Relaxed crystal structures

Rb2LiSb (Cmcm), relaxed in r2SCAN+rVV10:
{"group": "Cmcm", "cell": {"a": 10.976, "b": 8.735, "c": 6.449}, "sites": [["Rb", "8g", 0.1672, 0.366, 0.25], ["Li", "4a", 0, 0, 0], ["Sb", "4c", 0, 0.7555, 0.25]]}

LiVN2 (I-42d), relaxed in r2SCAN+rVV10:
{"group": "I-42d", "cell": {"a": 4.614, "c": 8.357}, "sites": [["V", "4a", 0, 0, 0], ["Li", "4b", 0, 0, 0.5], ["N", "8d", 0.1949, 0.25, 0.125]]}

LiTaN2 (I41/amd), relaxed in r2SCAN+rVV10:
{"group": "I4_1/amd", "origin": 1, "cell": {"a": 4.149, "c": 9.261}, "sites": [["Ta", "4a", 0, 0, 0], ["Li", "4b", 0, 0, 0.5], ["N", "8e", 0, 0, 0.2261]]}

LiVN2 (Fdd2), relaxed in r2SCAN+rVV10:
{"group": "Fdd2", "cell": {"a": 5.795, "b": 8.235, "c": 5.898}, "sites": [["Li", "8a", 0, 0, 0.98], ["V", "8a", 0, 0, 0.4399], ["N", "16b", 0.0132, 0.231, 0.4976]]}

LiNbN2 (Cm), relaxed in r2SCAN+rVV10:
{"group": "Cm", "cell": {"a": 5.35, "b": 3.081, "c": 5.333, "beta": 109.65}, "sites": [["Li", "2a", 0, 0.5, 0.5], ["Nb", "2a", 0.0205, 0, -0.0001], ["N", "2a", 0.26, 0, 0.7791], ["N", "2a", 0.739, 0, 0.2209]]}

LiNbN2 (P2/c), relaxed in r2SCAN+rVV10:
{"group": "P2/c", "cell": {"a": 5.326, "b": 3.088, "c": 5.368, "beta": 109.5}, "sites": [["Nb", "2e", 0, 0.2862, 0.25], ["Li", "2f", 0.5, 0.7617, 0.25], ["N", "4g", 0.7791, 0.2635, 0.5083]]}

LiNbN2 (P21/m), relaxed in r2SCAN+rVV10:
{"group": "P2_1/m", "cell": {"a": 5.365, "b": 3.086, "c": 5.344, "beta": 70.02}, "sites": [["Nb", "2e", 0.2434, 0.25, 0.0355], ["N", "2e", 0.507, 0.25, 0.2197], ["N", "2e", 0.9899, 0.25, 0.7777], ["Li", "2e", 0.7333, 0.25, 0.4882]]}

LiNbN2 (P2/m), relaxed in r2SCAN+rVV10:
{"group": "P2/m", "cell": {"a": 5.374, "b": 3.084, "c": 5.326, "beta": 96.73}, "sites": [["Nb", "1a", 0, 0, 0], ["Nb", "1e", 0.5, 0.5, 0], ["N", "2m", 0.3602, 0, 0.2065], ["N", "2n", 0.856, 0.5, 0.2087], ["Li", "2m", 0.2714, 0, 0.5599]]}

LiNbN2 (P21/m), relaxed in r2SCANh:
{"group": "P2_1/m", "cell": {"a": 5.369, "b": 3.086, "c": 5.367, "beta": 70.09}, "sites": [["Nb", "2e", 0.2432, 0.25, 0.0384], ["N", "2e", 0.5068, 0.25, 0.2177], ["N", "2e", 0.9879, 0.25, 0.78], ["Li", "2e", 0.7323, 0.25, 0.4873]]}

LiNbN2 (Fdd2), relaxed in r2SCANh:
{"group": "Fdd2", "cell": {"a": 5.916, "b": 9.203, "c": 5.937}, "sites": [["Li", "8a", 0, 0, 0.98], ["Nb", "8a", 0, 0, 0.4614], ["N", "16b", 0.0033, 0.2266, 0.4894]]}

LiBC2 (Amm2), relaxed in r2SCAN+rVV10:
{"group": "Amm2", "cell": {"a": 3.62, "b": 7.897, "c": 4.576}, "sites": [["Li", "4d", 0, 0.1652, 0], ["B", "4e", 0.5, 0.1657, 0.3403], ["C", "2b", 0.5, 0, 0.1568], ["C", "2b", 0.5, 0, 0.8381], ["C", "4e", 0.5, 0.1615, 0.6793]]}

LiMoN2 (R3m), relaxed in r2SCAN+rVV10:
{"group": "R3m", "cell": {"a": 2.885, "c": 15.855}, "sites": [["Mo", "3a", 0, 0, 0], ["N", "3a", 0, 0, 0.2567], ["N", "3a", 0, 0, 0.4108], ["Li", "3a", 0, 0, 0.8276]]}

LiMoN2 (R3m), relaxed in PBEsol:
{"group": "R3m", "cell": {"a": 2.877, "c": 15.829}, "sites": [["Mo", "3a", 0, 0, 0], ["N", "3a", 0, 0, 0.2569], ["N", "3a", 0, 0, 0.4106], ["Li", "3a", 0, 0, 0.8276]]}

LiNbN2 (C2/c), relaxed in r2SCAN+rVV10:
{"group": "C2/c", "cell": {"a": 5.905, "b": 5.913, "c": 5.449, "beta": 122.26}, "sites": [["Nb", "4e", 0, 0.1434, 0.25], ["Li", "4e", 0, 0.6259, 0.25], ["N", "8f", 0.2281, 0.1304, 0.7054]]}

LiNbN2 (I41md), relaxed in r2SCAN+rVV10:
{"group": "I4_1md", "cell": {"a": 6.17, "c": 8.802}, "sites": [["Nb", "8b", 0, 0.2604, 0.637], ["Li", "8b", 0, 0.2412, 0.1178], ["N", "8b", 0, 0.2637, 0.8595], ["N", "8b", 0, 0.2227, 0.376]]}
